Relaxed surfaces of Ag3PS4 (Pmn21)

Miller indices refer to the conventional cell with roughly a = 7.6 Å, b = 6.9 Å, c = 6.5 Å. A slab's termination, or an adsorbate's site, needn't be the most stable one. Unless it was free, the lattice is the bulk crystal's, which may come from another functional.

A (110) slab (12 Ag, 4 P and 16 S atoms), relaxed in r2SCAN with the first 12 atoms held:
32
Lattice="6.5184 0 0 0 10.2961 0 0 0 23.5871" pbc="T T F"
S 6.048 4.629 9.888
Ag 3.584 4.509 10.385
S 2.789 0.335 10.833
S 5.835 7.82 10.91
Ag 0.324 10.125 10.903
Ag 3.242 8.141 11.265
Ag 6.501 3.947 12.322
Ag 3.584 1.963 12.684
S 2.575 4.268 12.677
S 6.048 1.457 12.754
Ag 0.324 7.579 13.202
S 2.789 7.459 13.699
S 2.762 10.054 7.4
S 6.056 7.023 7.61
Ag 0.466 9.319 7.887
Ag 3.82 7.932 8.111
S 2.958 2.867 8.5
Ag 0.565 2.706 8.764
S 5.528 0.836 8.858
P 3.456 0.943 8.925
P 0.173 6.548 9.502
S 2.223 6.541 9.537
P 3.433 5.54 14.085
S 5.482 5.547 14.05
P 0.196 0.85 14.662
S 2.269 0.956 14.729
Ag 3.824 9.383 14.823
S 6.217 9.222 15.087
Ag 0.561 4.156 15.476
Ag 3.725 2.77 15.7
S 2.796 5.066 15.977
S 6.021 2.034 16.187
